Relaxed structures: Zn0.25Cd0.75Se/ZnSe0.25Te0.75 on Zn0.25Cd0.75Se(001)

Each layer is strained to the substrate's lattice, and an alloy is one quasirandom cell.

Bulk ZnSe0.25Te0.75, strained in its (001) plane (4 Se, 12 Te and 16 Zn atoms), relaxed in r2SCAN+rVV10:
32
Lattice="8.4825 0 0 0 8.4825 0 0 0 11.9017" pbc="T T T"
Zn 0.092 0.098 0.747
Zn 0.004 4.139 0.661
Zn 4.235 4.129 0.687
Zn 4.148 0.109 0.77
Se 2.104 0.057 2.201
Te 6.377 0.051 2.199
Te 2.104 4.198 2.208
Te 6.377 4.191 2.203
Zn 2.114 6.463 3.582
Zn 2.031 2.033 3.71
Zn 6.365 6.366 3.664
Zn 6.462 2.116 3.799
Se 0.024 2.105 5.182
Te 4.226 2.105 5.175
Te 0.018 6.377 5.18
Te 4.221 6.376 5.174
Zn 0 0.104 6.636
Zn 0.011 4.137 6.617
Zn 4.242 0.012 6.721
Zn 4.23 4.227 6.699
Te 2.102 0.051 8.212
Te 6.381 0.051 8.213
Te 2.102 4.186 8.212
Te 6.38 4.193 8.212
Zn 2.109 6.36 9.648
Zn 6.37 6.373 9.675
Zn 2.121 2.118 9.838
Zn 6.36 2.11 9.851
Se 0.014 2.098 11.181
Se 4.225 2.099 11.186
Te 0.014 6.379 11.192
Te 4.224 6.379 11.194

A superlattice of the two layers (17 Cd, 30 Se, 18 Te and 31 Zn atoms), relaxed in r2SCAN:
96
Lattice="8.4825 0 0 0 8.4825 0 0 0 35.834" pbc="T T T"
Zn 0.061 0.061 0.724
Cd 0.08 4.166 0.657
Cd 4.142 4.263 0.781
Cd 4.189 8.459 0.846
Se 6.507 0.002 2.121
Se 6.384 4.258 2.162
Se 1.984 0.006 2.326
Se 2.074 4.243 2.415
Zn 2.085 2.107 3.697
Cd 6.368 2.121 3.683
Zn 2.072 6.381 3.706
Cd 6.4 6.379 3.722
Se 0.098 2.127 5.132
Se 4.119 2.113 5.085
Se 4.114 6.368 5.107
Se 0.122 6.362 5.193
Cd 0.06 0.03 6.723
Cd 4.173 0.013 6.69
Cd 0.051 4.216 6.736
Cd 4.163 4.225 6.699
Se 6.352 0.003 8.189
Se 6.349 4.243 8.219
Se 2.125 0.113 8.359
Se 2.109 4.119 8.387
Zn 2.104 2.099 9.811
Cd 6.394 2.106 9.795
Cd 2.101 6.369 9.786
Cd 6.401 6.381 9.787
Se 4.132 2.125 11.195
Se 0.125 2.016 11.296
Se 4.245 6.352 11.302
Se 0.018 6.47 11.402
Zn 0.078 0.028 12.793
Cd 4.174 0.03 12.802
Cd 0.056 4.214 12.803
Cd 4.171 4.206 12.82
Se 6.478 0.031 14.117
Se 6.358 4.231 14.284
Se 2.015 0.011 14.352
Se 2.111 4.242 14.474
Zn 2.092 2.097 15.734
Zn 2.107 6.397 15.736
Cd 6.364 6.432 15.74
Cd 6.378 2.069 15.779
Se 0.127 2.099 17.208
Se 4.106 2.081 17.165
Se 0.119 6.399 17.18
Se 4.114 6.408 17.179
Zn 4.18 4.229 18.441
Zn 0.054 4.259 18.445
Zn 0.132 8.479 18.546
Zn 4.102 0.017 18.56
Te 6.371 0.014 19.941
Te 6.367 4.231 19.92
Se 2.103 0.018 20.038
Te 2.11 4.241 20.036
Zn 2.116 6.467 21.447
Zn 2.034 2.036 21.49
Zn 6.462 2.121 21.503
Zn 6.362 6.362 21.453
Se 0.005 2.105 22.944
Te 4.246 2.105 22.937
Te 4.24 6.379 22.993
Te 8.481 6.375 22.995
Zn 8.475 0.116 24.433
Zn 0.003 4.123 24.412
Zn 4.256 0.03 24.519
Zn 4.236 4.212 24.486
Te 2.107 0.053 26.007
Te 6.382 0.053 26.027
Te 2.104 4.182 25.998
Te 6.376 4.186 26.011
Zn 2.116 6.354 27.45
Zn 6.369 6.363 27.481
Zn 2.125 2.122 27.638
Zn 6.355 2.114 27.657
Se 0.013 2.102 28.979
Se 4.228 2.112 29.004
Te 0.015 6.366 28.994
Te 4.229 6.36 29.014
Zn 0.08 0.098 30.439
Zn 0 4.129 30.381
Zn 4.158 0.109 30.47
Zn 4.244 4.12 30.452
Se 2.1 0.065 31.877
Te 6.382 0.054 31.915
Te 2.087 4.185 31.945
Te 6.403 4.174 31.971
Zn 2.099 6.488 33.26
Zn 2.018 2.001 33.441
Zn 6.397 6.38 33.401
Zn 6.497 2.081 33.58
Te 4.204 6.389 34.818
Te 4.213 2.093 34.891
Te 0.055 6.474 34.917
Se 0.061 1.984 34.974
